Relaxed point defects in Ga7AlSb8 (F-43m)

Each is one defect in a periodic cell, named by the atoms that it adds and removes. Nearby atoms may have rearranged, and its site needn't be the most stable one. Unless it was free, the lattice is the bulk crystal's, which may come from another functional.

Zn in place of one Ga atom (Al8Ga55Sb64Zn, charge -1), relaxed in r2SCAN+rVV10:
128
Lattice="-12.2223 0 12.2223 0 12.2223 12.2223 -12.2223 12.2223 0" pbc="T T T"
Ga -3.042 3.043 0.031
Ga -6.113 6.114 0.005
Ga -9.181 9.181 0.027
Sb -1.511 1.5 1.511
Sb -4.589 4.583 1.523
Sb -7.642 7.636 1.525
Sb -10.725 10.716 1.496
Ga -3.047 0.025 3.044
Ga -0.031 3.043 3.041
Ga -12.194 9.182 3.041
Ga -9.184 12.188 3.038
Ga -6.112 3.059 3.058
Ga -9.168 6.111 3.056
Ga -3.06 6.106 3.058
Ga -6.116 9.167 3.055
Sb -4.586 1.525 4.584
Sb -7.642 4.582 4.58
Sb -1.526 4.584 4.587
Sb -10.698 7.638 4.581
Sb -4.576 7.647 4.574
Sb -13.753 10.691 4.566
Sb -7.639 10.697 4.584
Sb -10.69 13.753 4.559
Ga -6.113 0.007 6.111
Ga -9.165 3.059 6.111
Ga -3.059 3.059 6.11
Ga -12.216 6.113 6.11
Al -6.112 6.12 6.11
Ga -0.006 6.114 6.112
Ga -15.27 9.174 6.103
Ga -9.168 9.168 6.108
Ga -3.059 9.167 6.114
Al -12.223 12.229 6.098
Ga -6.112 12.218 6.111
Ga -9.174 15.27 6.102
Sb -7.639 1.526 7.637
Sb -10.697 4.583 7.635
Sb -4.581 4.582 7.639
Sb -13.753 7.634 7.637
Sb -7.648 7.646 7.645
Sb -1.527 7.636 7.639
Sb -16.809 10.691 7.636
Sb -10.696 10.693 7.638
Sb -4.587 10.696 7.638
Sb -13.756 13.753 7.643
Sb -7.638 13.75 7.637
Sb -10.694 16.805 7.635
Ga -9.178 0.024 9.177
Ga -12.19 3.042 9.181
Ga -6.111 3.059 9.163
Ga -15.27 6.1 9.173
Ga -9.165 6.108 9.164
Ga -3.058 6.111 9.166
Ga -18.341 9.172 9.172
Ga -12.22 9.164 9.163
Ga -6.11 9.166 9.166
Ga -0.029 9.181 9.179
Ga -15.281 12.223 9.164
Ga -9.165 12.218 9.163
Ga -3.04 12.188 9.183
Ga -12.225 15.281 9.165
Ga -6.102 15.271 9.172
Ga -9.174 18.338 9.173
Sb -10.713 1.499 10.713
Sb -13.751 4.561 10.694
Sb -7.636 4.583 10.694
Sb -16.807 7.634 10.69
Sb -10.689 7.641 10.688
Sb -4.584 7.637 10.697
Sb -19.877 10.689 10.691
Sb -13.751 10.691 10.693
Sb -7.64 10.691 10.694
Sb -1.5 10.714 10.724
Sb -10.694 13.748 10.693
Sb -16.803 13.753 10.689
Sb -4.56 13.754 10.688
Sb -13.752 16.803 10.694
Sb -7.636 16.805 10.692
Sb -10.689 19.879 10.687
Zn -12.225 0.009 12.223
Ga -9.181 3.043 12.189
Al -12.225 6.106 12.221
Ga -6.112 6.112 12.216
Ga -15.282 9.164 12.224
Ga -9.164 9.164 12.22
Ga -3.044 9.181 12.193
Al -18.347 12.228 12.222
Ga -12.223 12.223 12.222
Al -6.102 12.23 12.22
Ga -15.281 15.281 12.22
Ga -9.166 15.282 12.224
Al -12.224 18.352 12.221
Sb -10.697 4.563 13.747
Sb -16.808 10.691 13.749
Sb -4.57 10.692 13.749
Sb -10.696 16.804 13.749
Sb -13.758 7.64 13.756
Sb -7.639 7.634 13.752
Sb -10.695 10.691 13.75
Sb -13.752 13.748 13.752
Sb -19.886 13.753 13.754
Sb -7.644 13.753 13.755
Sb -16.81 16.805 13.751
Sb -13.758 19.88 13.757
Ga -9.175 6.099 15.268
Ga -12.225 9.164 15.281
Ga -6.104 9.174 15.269
Ga -15.282 12.217 15.28
Ga -9.165 12.223 15.28
Ga -18.343 15.27 15.27
Ga -12.22 15.281 15.279
Ga -15.271 18.338 15.271
Sb -10.691 7.634 16.806
Sb -13.753 10.69 16.805
Sb -7.637 10.691 16.808
Sb -16.808 13.75 16.807
Sb -10.69 13.753 16.802
Sb -19.865 16.799 16.802
Sb -13.751 16.805 16.809
Sb -16.798 19.867 16.797
Ga -9.175 9.173 18.34
Al -12.226 12.228 18.344
Ga -15.272 15.271 18.342
Al -18.334 18.338 18.331
Sb -10.695 10.691 19.875
Sb -13.756 13.753 19.885
Sb -16.803 16.8 19.863
Sb -19.869 19.864 19.867
